Relaxed structures from a DFT study of MgCp2 adsorbed on Mo(110), with half a layer of O in threefold hollows (2×1)

They can include metastable forms and reference structures, such as a clean host or a free molecule. Learned potentials proposed many of the starting structures, and made any amorphous part.

A slab (C10H10MgMo64O8), relaxed in r2SCAN+rVV10 with the first 32 atoms held:
93
Lattice="10.8912 0 0 -3.6304 10.2683 0 0 0 29" pbc="T T F"
Mo 0.908 1.284 5
Mo 3.63 1.284 5
Mo 6.353 1.284 5
Mo 9.076 1.284 5
Mo 0 3.851 5
Mo 2.723 3.851 5
Mo 5.446 3.851 5
Mo 8.168 3.851 5
Mo -0.908 6.418 5
Mo 1.815 6.418 5
Mo 4.538 6.418 5
Mo 7.261 6.418 5
Mo -1.815 8.985 5
Mo 0.908 8.985 5
Mo 3.63 8.985 5
Mo 6.353 8.985 5
Mo 0 0 7.223
Mo 2.723 0 7.223
Mo 5.446 0 7.223
Mo 8.168 0 7.223
Mo -0.908 2.567 7.223
Mo 1.815 2.567 7.223
Mo 4.538 2.567 7.223
Mo 7.261 2.567 7.223
Mo -1.815 5.134 7.223
Mo 0.908 5.134 7.223
Mo 3.63 5.134 7.223
Mo 6.353 5.134 7.223
Mo -2.723 7.701 7.223
Mo 0 7.701 7.223
Mo 2.723 7.701 7.223
Mo 5.446 7.701 7.223
Mo 3.612 1.299 9.424
Mo 9.057 1.309 9.422
Mo 2.712 3.866 9.439
Mo 8.139 3.855 9.417
Mo 7.243 6.427 9.412
Mo 6.343 9.008 9.405
Mo 0.902 1.295 9.479
Mo 6.342 1.288 9.482
Mo -0.001 3.858 9.476
Mo 5.435 3.86 9.495
Mo -0.925 6.419 9.464
Mo 1.799 6.444 9.457
Mo 4.518 6.438 9.491
Mo -1.811 8.984 9.478
Mo 0.908 8.981 9.466
Mo 3.634 9 9.494
Mo 5.34 0.111 11.615
Mo 10.782 0.086 11.606
Mo 4.437 2.632 11.648
Mo 9.87 2.645 11.629
Mo 8.939 5.207 11.594
Mo 3.517 5.252 11.646
Mo 5.462 7.68 11.605
Mo 8.047 7.784 11.622
Mo 1.846 2.542 11.696
Mo 7.28 2.543 11.695
Mo 0.899 5.092 11.672
Mo 6.36 5.11 11.706
Mo 0.032 7.694 11.737
Mo -0.9 10.243 11.68
Mo 4.558 10.222 11.687
Mo 2.594 7.713 11.813
O 1.306 0.917 12.802
O 6.803 0.919 12.812
O 0.399 3.468 12.806
O 5.834 3.481 12.825
O -0.566 5.97 12.798
O -1.441 8.629 12.81
O 5.012 6.1 12.927
O 4.2 8.593 12.942
H 0.275 7.723 13.84
C 1.375 7.821 13.875
H 1.771 5.635 14.302
H 8.07 6.767 14.397
H 7.552 9.412 14.412
C 2.022 6.67 14.49
Mg 4.938 7.482 14.49
H 1.466 9.988 14.506
C 1.805 8.972 14.658
C 7.33 7.271 15.005
C 7.051 8.663 15.007
C 2.813 7.12 15.536
C 2.673 8.551 15.633
C 6.547 6.663 16.015
C 6.1 8.917 16.022
H 3.315 6.48 16.25
H 6.559 5.617 16.282
H 5.705 9.886 16.287
H 3.157 9.181 16.365
C 5.805 7.688 16.659
H 5.144 7.555 17.503

A slab (C10H10MgMo64O8), relaxed in r2SCAN+rVV10 with the first 32 atoms held:
93
Lattice="10.8912 0 0 -3.6304 10.2683 0 0 0 29" pbc="T T F"
Mo 0.908 1.284 5
Mo 3.63 1.284 5
Mo 6.353 1.284 5
Mo 9.076 1.284 5
Mo 0 3.851 5
Mo 2.723 3.851 5
Mo 5.446 3.851 5
Mo 8.168 3.851 5
Mo -0.908 6.418 5
Mo 1.815 6.418 5
Mo 4.538 6.418 5
Mo 7.261 6.418 5
Mo -1.815 8.985 5
Mo 0.908 8.985 5
Mo 3.63 8.985 5
Mo 6.353 8.985 5
Mo 0 0 7.223
Mo 2.723 0 7.223
Mo 5.446 0 7.223
Mo 8.168 0 7.223
Mo -0.908 2.567 7.223
Mo 1.815 2.567 7.223
Mo 4.538 2.567 7.223
Mo 7.261 2.567 7.223
Mo -1.815 5.134 7.223
Mo 0.908 5.134 7.223
Mo 3.63 5.134 7.223
Mo 6.353 5.134 7.223
Mo -2.723 7.701 7.223
Mo 0 7.701 7.223
Mo 2.723 7.701 7.223
Mo 5.446 7.701 7.223
Mo 3.619 1.298 9.438
Mo 9.047 1.286 9.417
Mo 8.151 3.859 9.412
Mo 7.251 6.44 9.405
Mo 0.889 8.999 9.424
Mo 6.334 9.009 9.422
Mo 0.906 1.29 9.476
Mo 6.343 1.292 9.495
Mo -0.017 3.852 9.464
Mo 2.706 3.876 9.457
Mo 5.426 3.869 9.49
Mo -0.904 6.416 9.479
Mo 1.816 6.413 9.467
Mo 4.542 6.432 9.495
Mo -1.82 8.995 9.479
Mo 3.619 8.988 9.482
Mo 5.344 0.063 11.648
Mo 10.777 0.076 11.629
Mo 9.846 2.637 11.593
Mo 4.424 2.681 11.645
Mo 6.371 5.111 11.605
Mo 8.954 5.216 11.623
Mo 2.618 7.811 11.614
Mo 8.06 7.786 11.606
Mo 1.806 2.523 11.67
Mo 7.269 2.539 11.704
Mo 0.94 5.125 11.738
Mo 0.009 7.674 11.681
Mo 5.465 7.651 11.689
Mo -0.877 10.241 11.696
Mo 4.558 10.24 11.696
Mo 3.502 5.144 11.814
O 1.307 0.9 12.806
O 6.743 0.911 12.825
O 0.34 3.403 12.796
O -0.532 6.061 12.812
O -1.417 8.616 12.803
O 4.078 8.615 12.813
O 5.919 3.527 12.923
O 5.111 6.02 12.945
H 1.189 5.161 13.844
C 2.291 5.235 13.882
H 2.649 3.036 14.275
H 8.989 4.17 14.367
H 8.466 6.812 14.448
C 2.921 4.064 14.476
Mg 5.849 4.895 14.49
H 2.425 7.39 14.545
C 2.743 6.365 14.682
C 8.249 4.657 14.988
C 7.97 6.048 15.029
C 3.725 4.482 15.524
C 3.607 5.913 15.646
C 7.469 4.021 15.983
C 7.023 6.274 16.053
H 7.48 2.967 16.22
H 4.224 3.821 16.221
H 6.631 7.236 16.348
H 4.102 6.521 16.389
C 6.729 5.027 16.658
H 6.07 4.873 17.5

A slab (C10H10MgMo64O8), relaxed in r2SCAN+rVV10 with the first 32 atoms held:
93
Lattice="10.8912 0 0 -3.6304 10.2683 0 0 0 29" pbc="T T F"
Mo 0.908 1.284 5
Mo 3.63 1.284 5
Mo 6.353 1.284 5
Mo 9.076 1.284 5
Mo 0 3.851 5
Mo 2.723 3.851 5
Mo 5.446 3.851 5
Mo 8.168 3.851 5
Mo -0.908 6.418 5
Mo 1.815 6.418 5
Mo 4.538 6.418 5
Mo 7.261 6.418 5
Mo -1.815 8.985 5
Mo 0.908 8.985 5
Mo 3.63 8.985 5
Mo 6.353 8.985 5
Mo 0 0 7.223
Mo 2.723 0 7.223
Mo 5.446 0 7.223
Mo 8.168 0 7.223
Mo -0.908 2.567 7.223
Mo 1.815 2.567 7.223
Mo 4.538 2.567 7.223
Mo 7.261 2.567 7.223
Mo -1.815 5.134 7.223
Mo 0.908 5.134 7.223
Mo 3.63 5.134 7.223
Mo 6.353 5.134 7.223
Mo -2.723 7.701 7.223
Mo 0 7.701 7.223
Mo 2.723 7.701 7.223
Mo 5.446 7.701 7.223
Mo 3.619 1.299 9.438
Mo 9.046 1.287 9.417
Mo 8.15 3.86 9.412
Mo 7.251 6.441 9.405
Mo 0.889 9 9.424
Mo 6.334 9.01 9.422
Mo 0.906 1.291 9.476
Mo 6.343 1.293 9.495
Mo -0.017 3.852 9.464
Mo 2.706 3.877 9.457
Mo 5.426 3.87 9.491
Mo -0.904 6.416 9.478
Mo 1.815 6.414 9.466
Mo 4.541 6.433 9.495
Mo -1.821 8.996 9.479
Mo 3.619 8.989 9.482
Mo 5.344 0.065 11.648
Mo 10.777 0.077 11.629
Mo 9.846 2.639 11.594
Mo 4.424 2.684 11.645
Mo 6.37 5.112 11.605
Mo 8.954 5.216 11.623
Mo 2.617 7.812 11.615
Mo 8.059 7.787 11.606
Mo 1.806 2.524 11.671
Mo 7.268 2.542 11.706
Mo 0.939 5.127 11.737
Mo 0.008 7.676 11.68
Mo 5.465 7.653 11.687
Mo -0.877 10.243 11.696
Mo 4.557 10.243 11.695
Mo 3.501 5.146 11.813
O 1.307 0.901 12.806
O 6.742 0.913 12.825
O 0.341 3.403 12.798
O -0.534 6.063 12.811
O -1.417 8.618 12.802
O 4.079 8.619 12.812
O 5.918 3.531 12.926
O 5.108 6.024 12.943
H 1.183 5.158 13.839
C 2.283 5.25 13.875
H 2.67 3.061 14.294
H 8.988 4.22 14.371
H 8.439 6.858 14.439
C 2.926 4.094 14.486
Mg 5.844 4.908 14.49
H 2.384 7.414 14.514
C 2.718 6.396 14.663
C 8.243 4.703 14.989
C 7.951 6.091 15.024
C 3.718 4.537 15.533
C 3.584 5.968 15.636
C 7.471 4.064 15.988
C 7.002 6.313 16.048
H 7.493 3.012 16.231
H 4.219 3.891 16.243
H 6.601 7.273 16.337
H 4.07 6.592 16.372
C 6.722 5.066 16.659
H 6.067 4.908 17.503

A slab (C10H10MgMo64O8), relaxed in r2SCAN+rVV10 with the first 32 atoms held:
93
Lattice="10.8912 0 0 -3.6304 10.2683 0 0 0 29" pbc="T T F"
Mo 0.908 1.284 5
Mo 3.63 1.284 5
Mo 6.353 1.284 5
Mo 9.076 1.284 5
Mo 0 3.851 5
Mo 2.723 3.851 5
Mo 5.446 3.851 5
Mo 8.168 3.851 5
Mo -0.908 6.418 5
Mo 1.815 6.418 5
Mo 4.538 6.418 5
Mo 7.261 6.418 5
Mo -1.815 8.985 5
Mo 0.908 8.985 5
Mo 3.63 8.985 5
Mo 6.353 8.985 5
Mo 0 0 7.223
Mo 2.723 0 7.223
Mo 5.446 0 7.223
Mo 8.168 0 7.223
Mo -0.908 2.567 7.223
Mo 1.815 2.567 7.223
Mo 4.538 2.567 7.223
Mo 7.261 2.567 7.223
Mo -1.815 5.134 7.223
Mo 0.908 5.134 7.223
Mo 3.63 5.134 7.223
Mo 6.353 5.134 7.223
Mo -2.723 7.701 7.223
Mo 0 7.701 7.223
Mo 2.723 7.701 7.223
Mo 5.446 7.701 7.223
Mo 3.619 1.299 9.438
Mo 9.047 1.287 9.417
Mo 8.151 3.86 9.412
Mo 7.251 6.44 9.405
Mo 0.889 9 9.423
Mo 6.334 9.01 9.422
Mo 0.906 1.291 9.476
Mo 6.343 1.293 9.495
Mo -0.017 3.852 9.464
Mo 2.706 3.877 9.457
Mo 5.426 3.87 9.49
Mo -0.904 6.416 9.479
Mo 1.816 6.414 9.467
Mo 4.541 6.432 9.495
Mo -1.82 8.996 9.479
Mo 3.62 8.988 9.482
Mo 5.345 0.065 11.648
Mo 10.778 0.077 11.629
Mo 9.847 2.638 11.594
Mo 4.424 2.683 11.644
Mo 6.37 5.111 11.604
Mo 8.953 5.215 11.625
Mo 2.619 7.811 11.615
Mo 8.06 7.786 11.606
Mo 1.807 2.525 11.671
Mo 7.268 2.541 11.705
Mo 0.94 5.127 11.737
Mo 0.009 7.676 11.681
Mo 5.466 7.652 11.688
Mo -0.877 10.243 11.696
Mo 4.558 10.242 11.695
Mo 3.502 5.145 11.814
O 1.307 0.901 12.806
O 6.743 0.912 12.825
O 0.341 3.404 12.798
O -0.531 6.064 12.811
O -1.417 8.618 12.802
O 4.08 8.617 12.812
O 5.919 3.529 12.924
O 5.111 6.022 12.944
H 1.188 5.163 13.842
C 2.288 5.249 13.88
H 2.665 3.058 14.291
H 9.02 4.254 14.321
C 2.928 4.089 14.484
Mg 5.851 4.901 14.487
H 8.427 6.881 14.465
H 2.402 7.411 14.523
C 2.73 6.391 14.669
C 8.267 4.708 14.953
C 7.957 6.091 15.032
C 3.727 4.525 15.529
C 3.598 5.956 15.638
C 7.512 4.028 15.937
H 7.549 2.968 16.145
C 7.015 6.267 16.07
H 4.227 3.874 16.236
H 4.089 6.576 16.374
H 6.604 7.212 16.394
C 6.755 4.997 16.644
H 6.111 4.805 17.49

A slab (C10H10MgMo64O8), relaxed in rev-vdW-DF2 with the first 32 atoms held:
93
Lattice="10.9054 0 0 -3.6351 10.2817 0 0 0 29.0377" pbc="T T F"
Mo 0.909 1.286 5.007
Mo 3.635 1.286 5.007
Mo 6.361 1.286 5.007
Mo 9.088 1.286 5.007
Mo 0 3.856 5.007
Mo 2.727 3.856 5.007
Mo 5.453 3.856 5.007
Mo 8.179 3.856 5.007
Mo -0.909 6.426 5.007
Mo 1.817 6.426 5.007
Mo 4.544 6.426 5.007
Mo 7.27 6.426 5.007
Mo -1.817 8.997 5.007
Mo 0.909 8.997 5.007
Mo 3.635 8.997 5.007
Mo 6.361 8.997 5.007
Mo 0 0 7.232
Mo 2.727 0 7.232
Mo 5.453 0 7.232
Mo 8.179 0 7.232
Mo -0.909 2.57 7.232
Mo 1.817 2.57 7.232
Mo 4.544 2.57 7.232
Mo 7.27 2.57 7.232
Mo -1.817 5.141 7.232
Mo 0.909 5.141 7.232
Mo 3.635 5.141 7.232
Mo 6.361 5.141 7.232
Mo -2.727 7.711 7.232
Mo 0 7.711 7.232
Mo 2.727 7.711 7.232
Mo 5.453 7.711 7.232
Mo 3.622 1.3 9.449
Mo 9.057 1.29 9.427
Mo 8.159 3.865 9.424
Mo 7.259 6.45 9.417
Mo 0.89 9.013 9.434
Mo 6.341 9.022 9.434
Mo 0.906 1.293 9.488
Mo 6.349 1.294 9.507
Mo -0.016 3.858 9.477
Mo 2.709 3.883 9.467
Mo 5.431 3.874 9.498
Mo -0.905 6.424 9.49
Mo 1.817 6.422 9.478
Mo 4.546 6.439 9.506
Mo -1.823 9.007 9.492
Mo 3.624 9 9.494
Mo 10.789 0.083 11.645
Mo 9.856 2.645 11.609
Mo 6.37 5.122 11.617
Mo 8.96 5.228 11.639
Mo 2.623 7.824 11.629
Mo 8.069 7.805 11.622
Mo 5.346 0.074 11.662
Mo 1.8 2.533 11.682
Mo 7.271 2.549 11.716
Mo 4.427 2.693 11.659
Mo 0.003 7.69 11.691
Mo 5.465 7.667 11.7
Mo -0.887 10.262 11.707
Mo 4.556 10.26 11.704
Mo 0.932 5.137 11.75
Mo 3.507 5.164 11.83
O 1.313 0.905 12.832
O 6.758 0.915 12.848
O 0.34 3.412 12.822
O -0.534 6.076 12.834
O -1.413 8.631 12.828
O 4.088 8.634 12.837
O 5.927 3.529 12.946
O 5.122 6.033 12.972
H 1.183 5.173 13.862
C 2.292 5.271 13.891
H 2.683 3.074 14.323
H 9.07 4.284 14.316
C 2.937 4.116 14.512
Mg 5.872 4.891 14.525
H 2.379 7.449 14.528
H 8.415 6.901 14.589
C 2.72 6.426 14.682
C 8.304 4.692 14.975
C 7.967 6.068 15.128
C 3.723 4.566 15.569
C 3.582 6.002 15.667
C 7.566 3.944 15.928
H 7.623 2.867 16.078
C 7.026 6.172 16.184
H 4.208 3.919 16.299
H 4.06 6.634 16.412
H 6.601 7.096 16.567
C 6.793 4.862 16.692
H 6.16 4.611 17.542

A slab (C10H10MgMo64O8), relaxed in vdW-DF2 with the first 32 atoms held:
93
Lattice="11.1831 0 0 -3.7277 10.5435 0 0 0 29.7772" pbc="T T F"
Mo 0.932 1.318 5.134
Mo 3.727 1.318 5.134
Mo 6.523 1.318 5.134
Mo 9.319 1.318 5.134
Mo 0 3.954 5.134
Mo 2.796 3.954 5.134
Mo 5.592 3.954 5.134
Mo 8.387 3.954 5.134
Mo -0.932 6.59 5.134
Mo 1.864 6.59 5.134
Mo 4.66 6.59 5.134
Mo 7.456 6.59 5.134
Mo -1.864 9.226 5.134
Mo 0.932 9.226 5.134
Mo 3.727 9.226 5.134
Mo 6.523 9.226 5.134
Mo 0 0 7.417
Mo 2.796 0 7.417
Mo 5.592 0 7.417
Mo 8.387 0 7.417
Mo -0.932 2.636 7.417
Mo 1.864 2.636 7.417
Mo 4.66 2.636 7.417
Mo 7.456 2.636 7.417
Mo -1.864 5.272 7.417
Mo 0.932 5.272 7.417
Mo 3.727 5.272 7.417
Mo 6.523 5.272 7.417
Mo -2.796 7.907 7.417
Mo 0 7.907 7.417
Mo 2.796 7.907 7.417
Mo 5.592 7.907 7.417
Mo 0.927 1.324 9.737
Mo 3.709 1.332 9.679
Mo 9.293 1.33 9.685
Mo -0.014 3.971 9.727
Mo 2.784 3.973 9.683
Mo 5.583 3.965 9.746
Mo 8.37 3.973 9.688
Mo -0.931 6.597 9.733
Mo 1.856 6.606 9.676
Mo 4.657 6.599 9.748
Mo 7.456 6.606 9.682
Mo -1.868 9.237 9.734
Mo 3.724 9.234 9.742
Mo 6.5 9.245 9.679
Mo 0.916 9.256 9.67
Mo 6.521 1.333 9.752
Mo 4.511 2.716 11.949
Mo 10.084 2.704 11.916
Mo 6.547 5.232 11.944
Mo 2.683 8.007 11.922
Mo 8.257 7.997 11.93
Mo 5.459 0.09 11.951
Mo 11.051 0.059 11.957
Mo 1.894 2.583 11.983
Mo 7.463 2.599 12.042
Mo 0.948 5.239 11.957
Mo 3.55 5.353 11.997
Mo 0.037 7.886 11.969
Mo 5.618 7.852 12.019
Mo -0.899 10.508 12.008
Mo 4.686 10.498 12.022
Mo 9.143 5.303 12.063
O 1.323 0.918 13.129
O 0.413 3.533 13.081
O -0.433 6.257 13.108
O -1.442 8.831 13.121
O 4.161 8.824 13.148
O 6.928 0.917 13.153
O 5.985 3.599 13.25
O 5.177 6.136 13.258
H 1.356 5.653 14.512
H -1.039 4.391 14.568
Mg 5.525 4.854 14.818
C 9.155 4.572 14.949
H -2.191 6.808 14.884
H 2.306 3.175 14.958
C 2.302 5.419 14.97
C 8.559 5.859 15.157
C 2.761 4.098 15.283
H 8.589 2.55 15.712
C 8.383 3.609 15.653
C 3.061 6.346 15.742
H 2.946 7.42 15.733
C 7.428 5.686 15.997
C 3.8 4.209 16.236
C 7.34 4.283 16.323
C 3.97 5.621 16.53
H 6.885 6.491 16.473
H 4.234 3.386 16.787
H 6.676 3.842 17.054
H 4.618 6.032 17.292
